Relaxed surfaces of YHfN2 (I41/amd)

Miller indices refer to the conventional cell with roughly a = 4.7 Å, c = 9.4 Å. A slab's termination, or an adsorbate's site, needn't be the most stable one. Unless it was free, the lattice is the bulk crystal's, which may come from another functional.

A (100) slab (10 Hf, 20 N and 10 Y atoms), relaxed in r2SCAN:
40
Lattice="4.6962 0 0 0 9.3625 0 0 0 24.6924" pbc="T T F"
Y 2.348 2.389 7.61
Y 0 9.314 7.61
N 2.348 4.791 7.654
N 0 6.913 7.654
N 0 2.477 7.752
N 2.348 9.227 7.752
Hf 0 4.721 7.872
Hf 2.348 6.982 7.872
N 0 0.083 9.919
N 2.348 2.257 9.919
Hf 2.348 0.031 9.999
Hf 0 2.309 9.999
N 0 4.602 9.987
N 2.348 7.101 9.987
Y 2.348 4.647 10.05
Y 0 7.056 10.05
Y 0 0.024 12.346
Y 2.348 2.317 12.346
N 0 2.427 12.346
Hf 0 4.661 12.346
N 2.348 4.78 12.346
N 0 6.924 12.346
Hf 2.348 7.042 12.346
N 2.348 9.276 12.346
Y 2.348 4.647 14.642
Y 0 7.056 14.642
Hf 2.348 0.031 14.693
Hf 0 2.309 14.693
N 0 4.602 14.705
N 2.348 7.101 14.705
N 0 0.083 14.774
N 2.348 2.257 14.774
Hf 0 4.721 16.821
Hf 2.348 6.982 16.821
N 0 2.477 16.941
N 2.348 9.227 16.941
N 2.348 4.791 17.039
N 0 6.913 17.039
Y 2.348 2.389 17.083
Y 0 9.314 17.083

A (100) slab with HfY beyond the crystal's formula (20 Hf, 38 N and 20 Y atoms), relaxed in r2SCAN:
78
Lattice="9.3625 0 0 0 9.3924 0 0 0 24.6924" pbc="T T F"
Y 2.487 2.347 7.527
N 4.794 2.353 7.642
Y 9.311 4.72 7.575
Y 2.387 7.046 7.612
Y 9.312 9.368 7.574
N 6.906 4.704 7.656
N 4.778 7.041 7.66
N 9.232 7.044 7.72
N 6.906 9.387 7.655
N 2.462 0.007 7.756
Hf 6.898 2.349 7.818
N 2.459 4.691 7.764
Hf 4.738 4.748 7.873
Hf 6.976 7.044 7.876
Hf 4.732 9.342 7.869
N 2.259 2.355 9.911
N 0.095 4.708 9.933
N 2.253 7.04 9.919
N 0.09 9.384 9.924
Hf 2.298 0.043 9.982
Y 7.078 0.019 10.037
Y 4.666 2.346 10.039
N 7.087 2.348 10.014
Hf 2.293 4.652 9.972
N 4.6 4.701 9.996
Y 7.082 4.677 10.037
Hf 0.038 7.05 9.979
N 7.103 7.045 9.997
N 4.602 9.388 9.979
Hf 0.017 2.343 10.098
Y 4.64 7.048 10.057
Hf 7.039 2.345 12.328
N 2.434 4.7 12.329
Hf 4.659 4.692 12.346
N 6.915 4.71 12.34
Y 2.315 7.041 12.339
Hf 7.044 7.048 12.346
Y 0.015 9.389 12.341
N 2.428 9.39 12.334
N 6.92 9.38 12.337
Hf 4.664 0.003 12.365
Y 2.325 2.351 12.352
N 4.783 2.361 12.356
N 9.276 2.351 12.358
Y 0.025 4.7 12.353
N 4.789 7.031 12.352
N 9.269 7.04 12.363
Hf 2.324 0.005 14.594
Y 7.063 4.693 14.636
N 4.616 0 14.678
Y 7.037 0.002 14.653
Hf 0.043 2.305 14.71
Y 4.625 2.329 14.656
N 7.101 2.353 14.713
Hf 2.303 4.691 14.714
N 4.601 4.696 14.695
N 7.103 7.039 14.696
Hf 0.047 7.089 14.721
Y 4.621 7.064 14.655
N 2.251 2.356 14.768
N 0.087 4.7 14.774
N 2.245 7.033 14.76
N 0.081 9.386 14.781
Hf 6.971 2.399 16.824
Hf 4.727 4.697 16.816
Hf 6.965 6.992 16.819
N 9.241 2.341 16.936
N 9.244 7.05 16.929
Hf 4.806 9.391 16.875
N 4.797 2.353 17.037
N 2.471 4.697 16.972
N 6.925 4.699 17.032
N 4.797 7.037 17.036
Y 2.391 2.372 17.118
Y 9.316 4.695 17.08
Y 2.392 7.02 17.117
N 6.909 9.388 17.051
Y 9.216 0.001 17.166

A (100) slab with N4Y4 beyond the crystal's formula (16 Hf, 36 N and 20 Y atoms), relaxed in r2SCAN:
72
Lattice="4.6962 0 0 0 18.7251 0 0 0 27.0405" pbc="T T F"
Y 0 9.429 7.566
Y 2.348 11.744 7.6
N 2.348 9.568 7.774
N 0 11.591 7.803
N 0 9.359 9.843
Y 2.348 4.559 9.921
Y 0 6.905 9.924
Hf 2.348 9.281 9.863
N 2.348 11.74 9.879
Hf 0 11.83 9.898
N 2.348 2.204 10.049
Y 2.348 14.168 10.03
Y 0 16.476 10.014
N 0 0.093 10.079
N 0 4.492 10.079
N 2.348 7.092 10.081
N 0 13.993 10.195
N 2.348 16.554 10.188
Hf 2.348 0.028 10.291
Hf 0 2.267 10.258
N 2.348 4.748 12.221
N 0 6.934 12.187
Y 0 9.376 12.248
Hf 0 4.675 12.332
Hf 2.348 7.018 12.268
N 2.348 9.271 12.262
Y 2.348 11.705 12.293
N 0 11.806 12.313
N 2.348 14.144 12.332
N 0 2.397 12.359
Y 2.348 2.352 12.446
Hf 0 14.058 12.381
N 0 16.305 12.365
Hf 2.348 16.375 12.443
N 2.348 18.65 12.404
Y 0 18.702 12.486
Y 2.348 4.67 14.595
Y 0 7.045 14.554
N 2.348 7.097 14.636
Hf 2.348 9.372 14.598
Hf 0 2.347 14.708
N 0 4.625 14.681
N 0 9.442 14.675
N 2.348 11.603 14.708
Hf 0 11.689 14.659
N 0 13.941 14.727
Y 2.348 14.042 14.747
Hf 2.348 0.004 14.773
N 2.348 2.274 14.82
Y 0 16.371 14.793
N 2.348 16.476 14.778
N 0 0.088 14.853
Hf 2.348 6.994 16.749
Hf 0 4.755 16.782
N 0 11.754 16.846
N 2.348 9.193 16.852
N 0 2.53 16.961
N 2.348 4.818 16.992
N 0 6.929 16.962
Y 0 9.271 17.026
Y 2.348 11.579 17.01
N 2.348 18.655 16.959
Y 0 0.117 17.116
Y 2.348 2.463 17.119
Hf 0 13.917 17.142
N 2.348 14.007 17.162
N 0 16.388 17.197
Hf 2.348 16.466 17.178
N 0 14.156 19.238
N 2.348 16.179 19.266
Y 2.348 14.003 19.441
Y 0 16.318 19.475

A (100) slab with Y4 beyond the crystal's formula (20 Hf, 40 N and 24 Y atoms), relaxed in r2SCAN:
84
Lattice="4.6962 0 0 0 18.7251 0 0 0 27.0405" pbc="T T F"
Y 0 0.225 7.474
Y 2.348 11.483 7.513
Y 2.348 2.519 7.594
Y 0 9.198 7.632
N 0 2.472 7.729
N 2.348 4.815 7.698
N 0 6.906 7.711
N 2.348 9.243 7.767
Hf 0 4.754 7.925
Hf 2.348 6.964 7.938
N 0 0.043 9.846
N 2.348 2.273 9.939
N 2.348 11.655 9.882
Y 0 16.361 9.923
Hf 0 2.284 9.979
N 0 4.61 10.048
N 0 9.431 9.977
Hf 2.348 9.423 10.025
Y 2.348 14.054 9.953
Hf 2.348 18.686 10.008
Y 2.348 4.64 10.079
Y 0 7.064 10.101
N 2.348 7.1 10.058
Hf 0 11.733 10.056
N 0 13.951 10.183
N 2.348 16.466 10.167
Y 0 0.005 12.28
Y 2.348 2.326 12.312
Y 2.348 11.693 12.327
N 0 11.799 12.346
Hf 0 14.044 12.342
N 2.348 14.12 12.284
N 0 16.298 12.274
Hf 2.348 16.376 12.33
N 2.348 18.627 12.318
N 0 2.433 12.362
Hf 0 4.674 12.372
N 2.348 4.779 12.401
N 0 6.933 12.415
Hf 2.348 7.038 12.386
N 2.348 9.271 12.394
Y 0 9.377 12.355
N 0 0.089 14.626
N 2.348 2.243 14.639
N 2.348 16.476 14.646
Hf 0 2.348 14.668
N 0 4.589 14.678
Y 2.348 4.696 14.728
N 2.348 7.12 14.723
Hf 2.348 9.371 14.71
Hf 0 11.703 14.698
N 0 13.948 14.695
Y 2.348 14.054 14.714
Y 0 16.37 14.686
Hf 2.348 18.709 14.655
Y 0 7.017 14.76
N 0 9.449 14.767
N 2.348 11.627 14.756
N 2.348 9.281 16.874
N 0 11.796 16.857
Y 0 18.683 16.94
N 0 2.412 16.993
Y 2.348 2.382 16.961
Hf 2.348 7.061 17.032
Hf 0 14.014 16.984
Hf 2.348 16.324 17.015
N 2.348 18.647 16.983
Hf 0 4.738 17.061
N 2.348 4.749 17.102
Y 0 9.386 17.118
Y 2.348 11.693 17.088
N 0 16.316 17.064
N 0 6.979 17.195
N 2.348 14.092 17.159
Hf 2.348 0.057 19.102
Hf 0 2.268 19.115
N 0 0.116 19.33
N 2.348 2.207 19.343
N 0 4.55 19.312
N 2.348 16.504 19.274
Y 2.348 4.503 19.446
Y 0 16.549 19.409
Y 2.348 14.264 19.528
Y 0 6.796 19.567
